Relaxed surfaces of MnB2 (P6/mmm)

Miller indices refer to the conventional cell with roughly a = 3.0 Å, c = 3.0 Å. A slab's termination, or an adsorbate's site, needn't be the most stable one. Unless it was free, the lattice is the bulk crystal's, which may come from another functional.

A (10-11) slab (24 B and 12 Mn atoms), relaxed in r2SCAN:
36
Lattice="3.0052 0 0 0 7.9769 0 0 0 24.7981" pbc="T T F"
B 0 2.314 7.226
B 1.503 6.302 7.226
Mn 1.503 3.915 7.52
Mn 0 7.904 7.52
B 1.503 1.689 7.604
B 0 5.677 7.604
B 1.503 0.579 9.074
B 0 4.567 9.074
Mn 0 2.264 9.476
Mn 1.503 6.252 9.476
B 0 0.021 9.763
B 1.503 4.009 9.763
B 1.503 2.878 11.085
B 0 6.867 11.085
Mn 1.503 0.596 11.416
Mn 0 4.584 11.416
B 0 2.307 11.74
B 1.503 6.295 11.74
B 0 1.167 13.058
B 1.503 5.155 13.058
Mn 1.503 2.878 13.382
Mn 0 6.866 13.382
B 1.503 0.595 13.713
B 0 4.584 13.713
B 0 3.453 15.035
B 1.503 7.441 15.035
Mn 0 1.21 15.322
Mn 1.503 5.199 15.322
B 1.503 2.895 15.724
B 0 6.883 15.724
B 1.503 1.785 17.194
B 0 5.773 17.194
Mn 0 3.547 17.278
Mn 1.503 7.536 17.278
B 0 1.16 17.573
B 1.503 5.148 17.573

A (11-22) slab (40 B and 20 Mn atoms), relaxed in r2SCAN:
60
Lattice="5.2052 0 0 0 8.5242 0 0 0 23.8696" pbc="T T F"
Mn 2.603 1.015 7.243
B 1.773 3.266 7.224
B 3.432 3.266 7.224
Mn 2.603 5.277 7.242
B 1.773 7.528 7.224
B 3.432 7.528 7.224
B 0.864 2.133 8.083
B 4.342 2.133 8.083
B 0.864 6.395 8.083
B 4.342 6.395 8.083
Mn 0 4.232 8.177
Mn 0 8.494 8.177
B 1.725 1.083 9.265
B 3.481 1.083 9.265
Mn 2.603 3.183 9.35
B 1.725 5.345 9.265
B 3.481 5.345 9.265
Mn 2.603 7.445 9.35
B 0.868 0.016 10.323
B 4.338 0.016 10.323
Mn 0 2.144 10.307
B 0.867 4.278 10.323
B 4.338 4.278 10.323
Mn 0 6.406 10.307
Mn 2.603 1.082 11.426
B 1.734 3.218 11.407
B 3.471 3.218 11.407
Mn 2.603 5.344 11.426
B 1.734 7.48 11.407
B 3.471 7.48 11.407
Mn 0 0.026 12.443
Mn 0 4.288 12.443
B 0.868 2.152 12.463
B 4.337 2.152 12.463
B 0.868 6.414 12.463
B 4.337 6.414 12.463
B 1.735 1.092 13.547
B 3.47 1.092 13.547
B 1.735 5.354 13.547
B 3.47 5.354 13.547
Mn 2.603 3.226 13.562
Mn 2.603 7.488 13.562
Mn 0 2.187 14.519
Mn 0 6.449 14.52
B 0.878 0.025 14.604
B 4.327 0.025 14.604
B 0.878 4.287 14.604
B 4.327 4.287 14.604
Mn 2.603 1.138 15.692
Mn 2.603 5.4 15.692
B 1.739 3.237 15.787
B 3.466 3.237 15.787
B 1.739 7.499 15.786
B 3.466 7.499 15.786
Mn 0 0.093 16.627
B 0.829 2.104 16.645
B 4.376 2.104 16.645
Mn 0 4.355 16.627
B 0.83 6.366 16.646
B 4.376 6.366 16.646

A (11-23) slab (52 B and 26 Mn atoms, net moment 2.3 μB), relaxed in r2SCAN:
78
Lattice="5.2052 0 0 0 10.8545 0 0 0 25.1579" pbc="T T F"
B 1.773 1 7.306
B 3.432 1 7.306
Mn 2.603 2.92 7.709
Mn 0 8.553 7.656
B 0.885 10.55 7.863
B 4.321 10.55 7.863
B 1.778 5.085 8.072
B 3.428 5.085 8.072
Mn 0 1.729 8.415
Mn 2.603 7.056 8.485
B 0.86 3.827 8.709
B 4.346 3.827 8.709
B 1.755 9.237 8.695
B 3.451 9.237 8.695
Mn 0 5.845 9.206
Mn 2.603 0.433 9.328
B 0.874 7.959 9.596
B 4.331 7.959 9.596
B 1.724 2.567 9.669
B 3.481 2.567 9.669
Mn 0 10.067 10.058
Mn 2.603 4.611 10.154
B 0.865 1.298 10.49
B 4.34 1.298 10.49
B 1.726 6.715 10.487
B 3.479 6.715 10.487
Mn 0 3.379 10.902
Mn 2.603 8.792 10.883
B 1.73 0.031 11.322
B 3.475 0.031 11.322
B 0.865 5.465 11.329
B 4.34 5.465 11.329
Mn 0 7.543 11.721
Mn 2.603 2.123 11.765
B 0.865 9.629 12.143
B 4.34 9.629 12.143
B 1.732 4.216 12.183
B 3.473 4.216 12.183
Mn 0 0.87 12.579
Mn 2.603 6.297 12.579
B 0.865 2.965 13.015
B 4.34 2.965 13.015
B 1.732 8.378 12.975
B 3.473 8.378 12.975
Mn 0 5.051 13.437
Mn 2.603 10.471 13.393
B 1.73 1.709 13.836
B 3.475 1.709 13.836
B 0.865 7.129 13.829
B 4.34 7.129 13.829
Mn 2.603 3.802 14.274
Mn 0 9.215 14.256
B 0.865 0.442 14.668
B 4.34 0.442 14.668
B 1.726 5.879 14.671
B 3.479 5.879 14.671
Mn 2.603 7.983 15.004
Mn 0 2.527 15.1
B 1.724 10.027 15.489
B 3.481 10.027 15.489
B 0.874 4.635 15.562
B 4.331 4.635 15.562
Mn 2.603 1.307 15.83
Mn 0 6.749 15.952
B 0.86 8.767 16.448
B 4.346 8.767 16.448
B 1.755 3.357 16.462
B 3.451 3.357 16.462
Mn 0 0.011 16.743
Mn 2.603 5.538 16.673
B 1.778 7.509 17.086
B 3.428 7.509 17.086
B 0.885 2.044 17.294
B 4.321 2.044 17.294
Mn 2.603 9.674 17.449
Mn 0 4.041 17.502
B 1.773 0.739 17.852
B 3.432 0.739 17.852

A (11-22) slab (80 B and 40 Mn atoms), relaxed in r2SCAN:
120
Lattice="8.5242 0 0 0 10.4104 0 0 0 24.9351" pbc="T T F"
B 3.287 6.984 7.238
B 7.549 6.984 7.238
B 3.287 8.631 7.238
B 7.549 8.631 7.238
Mn 1.048 7.808 7.257
Mn 5.311 7.808 7.257
B 2.161 6.034 8.065
B 6.424 6.034 8.065
B 2.161 9.581 8.065
B 6.424 9.581 8.065
B 2.182 0.832 8.3
B 6.444 0.832 8.3
B 2.182 4.373 8.3
B 6.444 4.373 8.3
Mn 4.225 5.275 8.257
Mn 8.487 5.275 8.257
Mn 4.225 10.341 8.257
Mn 8.487 10.341 8.257
B 1.044 1.743 9.124
B 5.306 1.743 9.124
B 1.044 3.462 9.124
B 5.306 3.462 9.124
Mn 3.156 2.603 9.229
Mn 7.418 2.603 9.229
B 1.109 6.931 9.287
B 5.371 6.931 9.287
B 1.109 8.685 9.287
B 5.371 8.685 9.287
Mn 3.187 7.808 9.362
Mn 7.449 7.808 9.362
B 0.006 0.875 10.295
B 4.268 0.875 10.295
B 0.006 4.33 10.295
B 4.268 4.33 10.295
B 0.026 6.074 10.349
B 4.289 6.074 10.349
B 0.026 9.542 10.349
B 4.289 9.542 10.349
Mn 2.133 5.234 10.375
Mn 6.395 5.234 10.375
Mn 2.133 10.381 10.375
Mn 6.395 10.381 10.375
B 3.21 1.738 11.378
B 7.472 1.738 11.378
Mn 1.066 2.603 11.382
Mn 5.328 2.603 11.382
B 3.21 3.467 11.378
B 7.472 3.467 11.378
B 3.228 6.938 11.418
B 7.49 6.938 11.418
Mn 1.086 7.808 11.422
Mn 5.349 7.808 11.422
B 3.228 8.678 11.418
B 7.49 8.678 11.418
Mn 0.024 0.012 12.468
Mn 4.286 0.012 12.468
B 2.155 0.88 12.468
B 6.417 0.88 12.468
B 2.155 4.325 12.468
B 6.417 4.325 12.468
Mn 0.024 5.193 12.468
Mn 4.286 5.193 12.468
B 2.155 6.06 12.468
B 6.417 6.06 12.468
B 2.155 9.555 12.468
B 6.417 9.555 12.468
B 1.082 6.938 13.517
B 5.344 6.938 13.517
Mn 3.224 7.808 13.513
Mn 7.486 7.808 13.513
B 1.082 8.678 13.517
B 5.344 8.678 13.517
B 1.101 1.738 13.557
B 5.363 1.738 13.557
Mn 3.244 2.603 13.553
Mn 7.506 2.603 13.553
B 1.101 3.467 13.557
B 5.363 3.467 13.557
B 0.042 0.875 14.64
B 4.304 0.875 14.64
B 0.042 4.33 14.64
B 4.304 4.33 14.64
Mn 2.177 5.234 14.56
Mn 6.439 5.234 14.56
B 0.022 6.074 14.586
B 4.284 6.074 14.586
B 0.022 9.542 14.586
B 4.284 9.542 14.586
Mn 2.177 10.381 14.56
Mn 6.439 10.381 14.56
B 3.202 6.931 15.648
B 7.464 6.931 15.648
Mn 1.124 7.808 15.573
Mn 5.386 7.808 15.573
B 3.202 8.685 15.648
B 7.464 8.685 15.648
Mn 1.155 2.603 15.706
Mn 5.417 2.603 15.706
B 3.267 1.743 15.811
B 7.529 1.743 15.811
B 3.267 3.462 15.811
B 7.529 3.462 15.811
B 2.128 0.832 16.635
B 6.391 0.832 16.635
B 2.128 4.373 16.635
B 6.391 4.373 16.635
Mn 0.085 5.275 16.678
Mn 4.347 5.275 16.678
Mn 0.085 10.341 16.678
Mn 4.347 10.341 16.678
B 2.149 6.034 16.87
B 6.411 6.034 16.87
B 2.149 9.581 16.87
B 6.411 9.581 16.87
B 1.023 6.984 17.698
B 5.285 6.984 17.698
Mn 3.262 7.808 17.678
Mn 7.524 7.808 17.678
B 1.023 8.631 17.698
B 5.285 8.631 17.698
